Crystal record: SrYLuF8 (C2/m)

SrYLuF8 was derived from SrY2F8 (C2/m; itself a constructed crystal) by replacing 50% of the Y by Lu in an ordered pattern, then rearranging the Lu and Y atoms into a pattern of space group C2/m.

How was it computed?
HSE06: hybrid DFT (VASP), gave the structure
r2SCAN: meta-GGA DFT (VASP), relaxed for itself
PET-MAD-S 1.6: machine-learned potential, relaxed for itself

Computing times, on virtual CPUs of a shared Intel Xeon server
Method | k-points | One run
HSE06 (VASP) | 2×2×2 | 22 min on 16 CPUs
r2SCAN (VASP) | 4×4×4 | 4.2 min on 16 CPUs
r2SCANh (VASP) | 2×2×2 | 7.9 min on 16 CPUs
PET-MAD-S 1.6 | n/a | under 1 s on 1 CPU
One run is the wall time to compute the 22-atom cell from scratch, at fixed geometry with those k-points, plus any analysis of its bands, orbitals and charges, which differs between methods. Semilocal runs correct the energies, forces and stresses of HSE06 (VASP) for a coarse k-mesh, and a single run's time leaves them out.

The HSE06 k-mesh is coarse, which can put its gap about 0.1 eV off.

What does the calculation predict?
Band gap (eV): HSE06 gives 9.43, r2SCAN gives 7.58
Formation energy (eV/atom): HSE06 gives −4.247, r2SCAN gives −4.411, PET-MAD-S 1.6 gives −4.418
Volume per atom (Å³): HSE06 gives 13.19, r2SCAN gives 12.95, PET-MAD-S 1.6 gives 12.90
Bulk modulus (GPa): PET-MAD-S 1.6 gives 91
Harmonic-mean electron mass (m_e): r2SCAN gives 0.784

In HSE06 the gap is nearly direct in this ordered cell.

What is known of its stability?
At 0 K, PET-MAD-S 1.6 finds no imaginary vibration in a supercell of 44 atoms.

Where are the atoms?
data_SrYLuF8
_symmetry_space_group_name_H-M 'C2/m'
_symmetry_Int_Tables_number 12
_cell_length_a 9.761
_cell_length_b 10.233
_cell_length_c 6.887
_cell_angle_alpha 90
_cell_angle_beta 122.5
_cell_angle_gamma 90
loop_
_atom_site_label
_atom_site_fract_x
_atom_site_fract_y
_atom_site_fract_z
F1 0.2559 0.2495 0.2257
F2 0.1484 0 0.5497
F3 0.6364 0 0.0001
F4 0.0139 0.1345 0.8282
F5 0.0568 0.359 0.3651
Sr1 0.2458 0 0.2628
Lu1 0 0.1781 0.5
Y1 0 0.3217 0

Y has 8 F at 2.24 to 2.30 Å; Lu has 8 F at 2.23 to 2.27 Å.